Relaxed structures: P6/mmm ScB2(11-20) on Pnma MoO3(100)

3 cells of ScB2(11-20) on 4 of MoO3(100), with [1-100] along [011]; the film is strained by +3.1% and −3.2% in the plane and +0.1% along its normal. The learned potential PET-MAD placed the film on the substrate, for up to three pairs of terminations. DFT then relaxed up to 6 Å on each side of the interface, with the rest of the substrate held and the rest of the film rigid, and the same atoms of each slab alone.

The interface (48 B, 24 Mo, 72 O and 24 Sc atoms), relaxed in r2SCAN+rVV10:
168
Lattice="3.6869 3.9015 0 -7.3737 7.8029 0 0 0 46.08" pbc="T T F"
O -2.768 4.014 6.963
O 0.919 4.014 6.963
O -6.455 7.915 6.963
O -2.768 7.915 6.963
Mo -2.767 4.184 8.619
Mo 0.919 4.184 8.619
Mo -6.454 8.085 8.619
Mo -2.767 8.085 8.619
O 0.918 2.015 8.835
O -2.769 5.917 8.835
O 0.918 5.917 8.835
O -2.769 9.818 8.835
O -0.925 3.886 9.16
O 2.762 3.886 9.16
O -4.612 7.787 9.16
O -0.925 7.787 9.16
O -2.769 3.903 10.997
O 0.917 3.903 10.997
O -6.456 7.804 10.997
O -2.769 7.804 10.997
O -0.927 1.88 11.297
O -4.614 5.781 11.297
O -0.927 5.781 11.297
O -4.614 9.682 11.297
Mo -0.923 3.609 11.524
Mo 2.764 3.609 11.524
Mo -4.61 7.511 11.524
Mo -0.923 7.511 11.524
O -0.922 3.767 13.189
O 2.765 3.767 13.189
O -4.609 7.669 13.189
O -0.922 7.669 13.189
O 0.922 1.817 13.784
O -2.765 5.718 13.784
O 0.922 5.718 13.784
O -2.765 9.62 13.784
Mo 0.922 1.651 15.45
Mo -2.765 5.553 15.45
Mo 0.922 5.553 15.45
Mo -2.765 9.454 15.45
O -2.765 3.819 15.673
O 0.922 3.819 15.673
O -6.452 7.721 15.673
O -2.765 7.721 15.673
O -0.922 1.95 15.981
O -4.609 5.852 15.981
O -0.922 5.852 15.981
O -4.609 9.753 15.981
O 0.922 1.951 17.801
O -2.765 5.853 17.801
O 0.922 5.852 17.801
O -2.765 9.754 17.801
O -0.922 3.984 18.109
O 2.765 3.984 18.109
O -4.609 7.885 18.109
O -0.922 7.885 18.109
Mo -0.922 2.25 18.332
Mo -4.609 6.152 18.332
Mo -0.922 6.152 18.332
Mo -4.609 10.053 18.332
O -0.922 2.085 19.998
O -4.609 5.986 19.998
O -0.922 5.986 19.998
O -4.609 9.888 19.998
O -2.765 4.035 20.592
O 0.922 4.035 20.592
O -6.452 7.937 20.592
O -2.765 7.937 20.592
Mo 0.945 4.068 22.248
Mo -2.79 7.947 22.247
Mo -2.765 4.065 22.258
Mo -6.453 7.952 22.251
O 0.979 2.057 22.522
O -2.746 6.002 22.48
O 0.91 5.957 22.47
O -2.824 9.898 22.519
O -0.872 3.97 22.951
O 2.784 4.064 23.041
O -4.629 7.892 23.038
O -0.971 7.999 22.954
O -2.765 4.002 24.462
O -0.937 5.973 24.874
O 0.865 4.042 25.014
Mo -0.967 4.115 25.024
Mo -0.878 7.829 25.023
O -2.709 7.926 25.011
Mo 2.743 3.95 25.08
Mo -4.587 7.996 25.079
O -4.616 9.875 25.106
O -6.452 7.914 25.163
O -1.046 2.213 25.51
O -4.459 5.829 25.51
O -1.476 4.427 26.934
O -0.362 7.514 26.934
O 2.74 4.259 27.109
O -4.578 7.686 27.108
Sc -1.342 2.438 27.605
Sc -4.176 5.603 27.602
Sc -6.449 7.919 27.934
B -1.454 5.272 28.094
B -0.38 6.668 28.093
B 2.08 3.814 28.278
B -3.913 8.124 28.276
B 0.939 2.638 28.38
B -2.773 9.302 28.378
B -2.165 4.662 29.59
B 0.333 7.275 29.59
B 0.259 1.984 29.725
B 2.75 4.605 29.734
Sc 0.304 4.655 29.678
B -4.582 7.331 29.733
Sc -2.137 7.282 29.677
B -2.091 9.952 29.725
Sc -4.604 9.87 29.807
Sc -1.549 2.713 31.208
Sc -3.97 5.322 31.208
B -1.54 5.32 31.197
B -0.292 6.616 31.197
B 0.894 2.697 31.302
B 2.131 4.001 31.283
Sc -6.446 7.919 31.279
B -3.962 7.935 31.283
B -2.725 9.239 31.302
B 0.289 2.056 32.848
B -2.157 4.666 32.803
Sc 0.297 4.668 32.809
B 2.76 4.667 32.84
B -4.592 7.268 32.84
Sc -2.128 7.268 32.809
B 0.325 7.269 32.803
Sc -4.603 9.869 32.831
B -2.121 9.879 32.848
Sc -1.53 2.716 34.398
B 0.929 2.716 34.397
B 2.155 4.016 34.397
Sc -3.988 5.317 34.398
B -1.528 5.317 34.397
B -0.303 6.617 34.397
Sc -6.446 7.918 34.398
B -3.986 7.918 34.397
B -2.761 9.218 34.397
B 0.312 2.066 35.948
B -2.146 4.667 35.948
B 2.773 4.664 35.948
B -4.604 7.268 35.948
B 0.315 7.265 35.948
B -2.143 9.866 35.948
Sc 0.314 4.669 35.967
Sc -2.144 7.27 35.967
Sc -4.601 9.871 35.967
Sc -1.53 2.717 37.478
B 0.94 2.736 37.536
B 2.144 3.993 37.537
Sc -3.987 5.318 37.478
B -1.518 5.337 37.536
B -0.314 6.594 37.537
Sc -6.445 7.919 37.478
B -3.976 7.938 37.536
B -2.772 9.195 37.537
B 0.257 1.99 38.917
B -2.201 4.591 38.917
B 2.824 4.739 38.919
B -4.659 7.192 38.917
B 0.366 7.34 38.919
B -2.092 9.941 38.919
Sc 0.316 4.667 39.154
Sc -2.142 7.268 39.154
Sc -4.6 9.869 39.154

The strained slab of P6/mmm ScB2(11-20) alone (48 B and 24 Sc atoms), relaxed in r2SCAN+rVV10:
72
Lattice="3.6869 3.9015 0 -7.3737 7.8029 0 0 0 25.6" pbc="T T F"
Sc -1.528 2.607 7.183
Sc -3.985 5.207 7.183
Sc -6.443 7.809 7.183
B 0.978 2.68 7.462
B 2.111 3.831 7.462
B -1.48 5.281 7.462
B -0.347 6.432 7.462
B -3.938 7.883 7.462
B -2.805 9.033 7.463
B 0.296 1.942 8.861
B -2.161 4.543 8.861
Sc 0.316 4.557 8.896
B 2.793 4.57 8.86
B -4.619 7.144 8.861
Sc -2.142 7.158 8.896
B 0.335 7.171 8.86
Sc -4.6 9.759 8.896
B -2.123 9.772 8.86
Sc -1.528 2.606 10.42
Sc -3.986 5.207 10.42
Sc -6.444 7.808 10.42
B 0.932 2.607 10.454
B 2.158 3.906 10.454
B -1.526 5.208 10.454
B -0.3 6.506 10.454
B -3.984 7.809 10.454
B -2.758 9.107 10.454
B 0.31 1.949 12.014
B -2.148 4.55 12.014
Sc 0.316 4.557 12.01
B 2.78 4.563 12.014
B -4.606 7.151 12.014
Sc -2.142 7.158 12.01
B 0.322 7.164 12.014
Sc -4.6 9.759 12.01
B -2.136 9.765 12.014
Sc -1.528 2.606 13.581
B 0.932 2.606 13.581
B 2.157 3.906 13.58
Sc -3.986 5.207 13.581
B -1.526 5.207 13.581
B -0.301 6.507 13.58
Sc -6.444 7.808 13.581
B -3.984 7.808 13.581
B -2.759 9.108 13.58
B 0.315 1.956 15.131
B -2.143 4.557 15.131
Sc 0.317 4.559 15.15
B 2.775 4.554 15.132
B -4.601 7.158 15.131
Sc -2.141 7.16 15.15
B 0.317 7.155 15.132
Sc -4.599 9.761 15.15
B -2.14 9.756 15.132
Sc -1.527 2.607 16.661
B 0.942 2.626 16.72
B 2.146 3.883 16.721
Sc -3.985 5.208 16.661
B -1.515 5.227 16.72
B -0.312 6.484 16.721
Sc -6.443 7.809 16.661
B -3.973 7.828 16.72
B -2.769 9.085 16.721
B 0.259 1.88 18.1
B -2.199 4.481 18.1
B 2.826 4.629 18.103
B -4.656 7.082 18.1
B 0.368 7.23 18.103
B -2.09 9.831 18.103
Sc 0.318 4.557 18.337
Sc -2.139 7.158 18.337
Sc -4.597 9.759 18.337
